Relaxed point defects in Al2BiP (I-42d)

Each is one defect in a periodic cell, named by the atoms that it adds and removes. Nearby atoms may have rearranged, and its site needn't be the most stable one. Unless it was free, the lattice is the bulk crystal's, which may come from another functional.

Ni in place of one Al atom (Al23Bi12NiP12, charge -1, atomic moments summing to 1.5 μB), loosely relaxed in r2SCAN+rVV10:
48
Lattice="2.9507 -8.8521 -5.8252 2.9507 8.8521 -5.8252 8.8521 -2.9507 5.8252" pbc="T T T"
Bi 5.891 -2.931 -8.756
P 8.763 0 -8.711
Al 4.418 -4.696 -7.318
Al 4.47 1.186 -7.326
Al 7.39 -1.231 -7.247
P 5.794 -5.928 -5.85
Bi 2.981 2.945 -5.859
Bi 8.836 -3.005 -5.784
P 5.892 -0.022 -5.819
P 11.799 -0.009 -5.811
Bi 3.086 -8.702 -5.694
Al 7.005 -4.499 -4.386
Al 13.032 -4.363 -4.415
Al 4.681 -1.484 -4.374
Al 10.609 -1.491 -4.363
Al 7.076 1.476 -4.372
Al 4.71 4.447 -4.375
Ni 5.002 -7.377 -4.348
Bi 3.073 -6.016 -3.03
Bi 8.804 -5.932 -2.911
P 5.873 -2.967 -2.926
P 11.795 -2.964 -2.912
Bi 2.934 0.007 -2.918
Bi 8.842 -0.001 -2.908
P 5.891 2.962 -2.922
Al 7.334 -7.721 -1.451
Al 4.394 -4.171 -1.48
Al 10.297 -4.151 -1.475
Al 7.335 -1.761 -1.46
Al 4.375 1.809 -1.458
Al 10.336 1.765 -1.462
Al 7.38 4.155 -1.469
Al 10.374 -10.033 -1.42
Al 1.451 -1.712 -1.399
Bi 5.902 -5.901 0.002
Bi 11.774 -5.908 -0.018
P 2.955 -2.94 -0.003
P 8.831 -2.947 -0.018
Bi 5.865 0.025 -0.015
P 8.871 2.972 -0.018
Al 10.04 -1.465 1.431
Al 7.651 1.503 1.43
Al 10.071 -7.413 1.497
Al 7.664 -4.421 1.462
Al 4.097 -1.427 1.493
P 8.867 -5.885 2.927
Bi 5.918 -2.916 2.926
P 8.835 0.017 2.873

Ni in place of one Al atom (Al23Bi12NiP12, charge +1, atomic moments summing to 1.5 μB), loosely relaxed in r2SCAN+rVV10:
48
Lattice="2.9507 -8.8521 -5.8252 2.9507 8.8521 -5.8252 8.8521 -2.9507 5.8252" pbc="T T T"
Bi 5.954 2.834 -8.79
Bi 5.916 -2.942 -8.745
P 8.756 0.052 -8.702
Al 4.416 -4.724 -7.31
Al 4.429 1.095 -7.306
Al 7.377 -1.21 -7.245
Bi 3.022 2.973 -5.891
P 5.765 -5.951 -5.762
Bi 8.837 -3.015 -5.799
P 5.885 -0.026 -5.8
Bi 8.853 2.946 -5.777
Bi 3.075 -8.693 -5.691
Al 7.009 -4.478 -4.366
Al 13.013 -4.411 -4.414
Al 4.68 -1.494 -4.353
Al 10.602 -1.482 -4.384
Al 4.736 4.43 -4.364
Ni 4.867 -7.371 -4.308
Al 7.061 1.47 -4.347
Bi 8.832 -5.919 -2.925
P 5.891 -2.954 -2.914
P 11.789 -2.986 -2.943
Bi 2.926 0.031 -2.921
Bi 8.846 -0.005 -2.921
P 5.873 2.944 -2.892
Al 10.356 -10.014 -1.462
Al 7.345 -7.672 -1.452
Al 4.463 -4.162 -1.453
Al 10.297 -4.152 -1.484
Al 7.357 -1.75 -1.461
Al 10.342 1.757 -1.494
Al 7.378 4.143 -1.478
Al 1.492 -1.728 -1.424
Al 4.358 1.795 -1.427
P 8.854 -8.858 -0.006
Bi 11.8 -5.91 -0.03
P 2.955 -2.951 0
P 8.847 -2.945 -0.032
Bi 5.881 0.031 -0.014
P 8.882 2.956 -0.039
Al 10.051 -7.385 1.437
Al 10.057 -1.47 1.396
Al 7.665 1.503 1.425
Al 7.683 -4.402 1.452
Al 4.084 -1.388 1.455
P 8.887 -5.875 2.923
Bi 5.908 -2.914 2.919
P 8.864 0.007 2.857

Ni in place of one Al atom (Al23Bi12NiP12, charge +3), relaxed in r2SCAN+rVV10:
48
Lattice="2.9507 -8.8521 -5.8252 2.9507 8.8521 -5.8252 8.8521 -2.9507 5.8252" pbc="T T T"
Bi 5.945 -2.968 -8.727
P 8.727 0.002 -8.718
Al 4.394 -4.724 -7.321
Al 4.416 1.094 -7.296
Al 7.361 -1.23 -7.22
Bi 3.046 2.968 -5.87
P 5.713 -5.994 -5.753
Bi 8.836 -3.079 -5.779
Bi 2.953 -2.981 -5.831
P 5.901 -0.013 -5.8
P 11.772 0.025 -5.829
Bi 8.852 2.946 -5.753
P 5.924 5.908 -5.789
Bi 3.089 -8.65 -5.712
Al 13.033 -4.409 -4.358
Al 4.691 -1.486 -4.356
Al 10.583 -1.482 -4.38
Ni 4.856 -7.367 -4.267
Al 6.949 -4.5 -4.341
Al 7.06 1.462 -4.327
Al 4.762 4.409 -4.345
Bi 3.02 -6.013 -2.97
Bi 8.856 -5.906 -2.929
P 5.892 -2.95 -2.9
P 11.793 -2.992 -2.928
Bi 2.945 0.046 -2.934
Bi 8.871 0.008 -2.906
P 5.879 2.922 -2.862
Al 10.338 -9.937 -1.463
Al 7.299 -7.648 -1.486
Al 10.291 -4.139 -1.47
Al 7.373 -1.744 -1.462
Al 10.362 1.756 -1.465
Al 7.393 4.114 -1.467
Al 4.47 -4.136 -1.427
Al 1.563 -1.727 -1.425
Al 4.353 1.775 -1.412
P 8.854 -2.94 -0.023
Bi 5.902 0.023 -0.002
P 8.927 2.977 -0.022
Al 10.006 -7.353 1.443
Al 10.055 -1.47 1.395
Al 7.685 1.521 1.413
Al 7.713 -4.405 1.461
Al 4.109 -1.387 1.462
P 8.864 0.005 2.847
P 8.902 -5.86 2.969
Bi 5.937 -2.924 2.954

Ni in place of one Al atom (Al23Bi12NiP12, charge -3), loosely relaxed in r2SCAN+rVV10:
48
Lattice="2.9507 -8.8521 -5.8252 2.9507 8.8521 -5.8252 8.8521 -2.9507 5.8252" pbc="T T T"
Bi 5.896 -2.875 -8.749
Al 4.454 -4.716 -7.354
Al 4.494 1.237 -7.351
Al 7.498 -1.162 -7.285
P 5.813 -6.007 -5.968
P 5.915 -0.013 -5.855
P 11.837 -0.006 -5.789
Bi 8.737 -3.065 -5.714
Bi 3.161 -8.615 -5.609
Al 13.044 -4.327 -4.477
Al 4.706 -1.501 -4.415
Al 10.615 -1.53 -4.419
Al 7.114 1.495 -4.426
Al 4.693 4.48 -4.373
Ni 5.08 -7.182 -4.308
Al 6.818 -4.767 -4.285
Bi 3.121 -5.973 -3.023
Bi 8.854 -0.013 -2.95
P 5.931 2.978 -2.978
P 5.854 -8.713 -2.935
Bi 8.858 -5.943 -2.906
P 5.859 -2.999 -2.934
P 11.814 -2.95 -2.918
Bi 2.95 -0.021 -2.944
Al 7.388 -7.741 -1.451
Al 10.339 -4.152 -1.479
Al 4.328 -4.117 -1.455
Al 7.343 -1.78 -1.492
Al 4.422 1.809 -1.529
Al 10.312 1.775 -1.48
Al 7.355 4.194 -1.458
Al 10.408 -10.061 -1.397
Al 1.391 -1.66 -1.365
Bi 5.928 -5.875 -0.058
Bi 5.869 0.007 -0.051
Bi 11.786 -5.946 -0.026
P 8.842 -2.957 -0.031
P 2.93 -2.877 0.028
Bi 11.819 0.01 -0.041
P 8.85 2.975 -0.032
Al 10.047 -1.471 1.424
Al 7.655 1.48 1.398
Al 7.639 -4.411 1.464
Al 4.074 -1.358 1.52
Al 10.078 -7.413 1.561
P 8.838 0.01 2.85
P 8.847 -5.863 2.926
Bi 5.905 -2.887 2.92

Ni in place of one Al atom (Al23Bi12NiP12, charge -2, atomic moments summing to 0.8 μB), loosely relaxed in r2SCAN+rVV10:
48
Lattice="2.9507 -8.8521 -5.8252 2.9507 8.8521 -5.8252 8.8521 -2.9507 5.8252" pbc="T T T"
Bi 5.89 -2.91 -8.768
P 8.79 0.059 -8.694
Al 4.504 1.218 -7.364
Al 4.434 -4.693 -7.33
Al 7.424 -1.213 -7.264
P 5.812 -5.915 -5.869
Bi 2.983 2.945 -5.88
Bi 8.828 -3.01 -5.77
P 5.902 -0.013 -5.842
Bi 3.13 -8.688 -5.661
Al 13.037 -4.355 -4.473
Al 6.974 -4.53 -4.369
Al 4.686 -1.469 -4.387
Al 10.638 -1.493 -4.394
Al 7.089 1.488 -4.399
Al 4.703 4.457 -4.384
Ni 5.081 -7.335 -4.34
Bi 3.146 -5.993 -3.044
Bi 8.818 -5.923 -2.91
P 5.868 -2.957 -2.926
P 11.82 -2.955 -2.931
Bi 2.922 -0.003 -2.919
Bi 8.848 -0.008 -2.94
P 5.896 2.964 -2.946
Al 4.362 -4.136 -1.472
Al 10.317 -4.132 -1.49
Al 7.333 -1.749 -1.469
Al 4.368 1.822 -1.48
Al 10.327 1.763 -1.484
Al 7.375 4.166 -1.484
Al 10.403 -10.07 -1.413
Al 7.367 -7.72 -1.431
Al 1.394 -1.71 -1.392
P 8.893 -8.855 0.017
Bi 5.909 -5.878 -0.021
Bi 11.782 -5.901 -0.028
P 2.94 -2.913 0.005
P 8.835 -2.939 -0.031
Bi 5.85 0.034 -0.024
P 8.854 2.959 -0.038
Al 10.046 -1.458 1.423
Al 7.646 1.498 1.423
Al 10.108 -7.419 1.517
Al 7.657 -4.414 1.456
Al 4.066 -1.391 1.504
P 8.858 -5.894 2.902
Bi 5.91 -2.898 2.908
P 8.839 0.02 2.865

Ni in place of one Al atom (Al23Bi12NiP12, atomic moments summing to 0.8 μB), loosely relaxed in r2SCAN+rVV10:
48
Lattice="2.9507 -8.8521 -5.8252 2.9507 8.8521 -5.8252 8.8521 -2.9507 5.8252" pbc="T T T"
Bi 5.894 -2.939 -8.764
P 8.72 0.019 -8.664
Al 4.408 -4.692 -7.335
Al 4.464 1.103 -7.317
Al 7.375 -1.263 -7.218
Bi 3.023 2.961 -5.897
P 5.733 -5.914 -5.804
Bi 8.841 -3.024 -5.774
P 5.886 -0.041 -5.791
P 11.806 -0.021 -5.825
Bi 8.853 2.947 -5.776
Bi 3.103 -8.662 -5.693
Al 6.998 -4.494 -4.373
Al 13.049 -4.376 -4.436
Al 4.669 -1.497 -4.352
Al 10.613 -1.494 -4.372
Al 4.725 4.439 -4.367
Ni 5.005 -7.371 -4.308
Al 7.057 1.47 -4.346
Bi 3.055 -6.037 -2.982
Bi 8.796 -5.94 -2.914
P 5.883 -2.958 -2.916
P 11.797 -2.981 -2.936
Bi 2.92 0.023 -2.921
Bi 8.846 -0.007 -2.918
P 5.867 2.953 -2.897
Al 10.386 -10.014 -1.453
Al 4.452 -4.165 -1.452
Al 10.288 -4.154 -1.495
Al 7.339 -1.747 -1.456
Al 10.343 1.759 -1.49
Al 7.378 4.152 -1.476
Al 7.331 -7.706 -1.433
Al 1.464 -1.718 -1.414
Al 4.339 1.807 -1.431
Bi 11.782 -5.893 -0.037
P 2.95 -2.947 -0.005
P 8.837 -2.944 -0.034
Bi 5.859 0.041 -0.013
P 8.885 2.969 -0.04
Al 10.083 -7.411 1.442
Al 10.055 -1.464 1.396
Al 7.654 1.519 1.417
Al 7.683 -4.407 1.458
Al 4.067 -1.387 1.476
P 8.85 0.027 2.838
P 8.891 -5.89 2.913
Bi 5.912 -2.904 2.924

Ni in place of one Al atom (Al23Bi12NiP12, charge +2, atomic moments summing to 0.7 μB), loosely relaxed in r2SCAN+rVV10:
48
Lattice="2.9507 -8.8521 -5.8252 2.9507 8.8521 -5.8252 8.8521 -2.9507 5.8252" pbc="T T T"
Bi 5.951 2.81 -8.81
Bi 5.919 -2.958 -8.746
P 8.7 -0.003 -8.736
Al 4.414 -4.713 -7.316
Al 4.42 1.086 -7.301
Al 7.349 -1.233 -7.231
Bi 3.032 2.97 -5.888
P 5.748 -5.964 -5.762
Bi 8.842 -3.037 -5.798
P 5.883 -0.023 -5.795
Bi 8.847 2.946 -5.769
Bi 3.061 -8.666 -5.713
Al 6.993 -4.482 -4.362
Al 13.018 -4.4 -4.388
Al 10.588 -1.474 -4.382
Al 4.744 4.418 -4.358
Ni 4.868 -7.374 -4.313
Al 4.682 -1.494 -4.35
Al 7.057 1.466 -4.339
Bi 8.838 -5.921 -2.931
P 5.895 -2.954 -2.915
P 11.777 -2.983 -2.939
Bi 2.937 0.042 -2.927
Bi 8.849 0.002 -2.915
P 5.876 2.938 -2.879
Al 10.336 -9.936 -1.468
Al 7.29 -7.658 -1.499
Al 4.473 -4.165 -1.458
Al 10.293 -4.153 -1.482
Al 7.366 -1.754 -1.462
Al 10.353 1.754 -1.485
Al 7.387 4.133 -1.477
Al 1.542 -1.729 -1.426
Al 4.358 1.789 -1.419
P 8.815 -8.825 -0.017
Bi 11.802 -5.917 -0.018
P 2.972 -2.959 0.009
P 8.853 -2.946 -0.031
Bi 5.896 0.024 -0.009
P 8.908 2.968 -0.033
Al 10.032 -7.367 1.433
Al 7.707 -4.412 1.448
Al 10.059 -1.471 1.393
Al 4.094 -1.392 1.446
Al 7.678 1.515 1.417
P 8.899 -5.863 2.947
Bi 5.943 -2.917 2.936
P 8.871 0.011 2.854
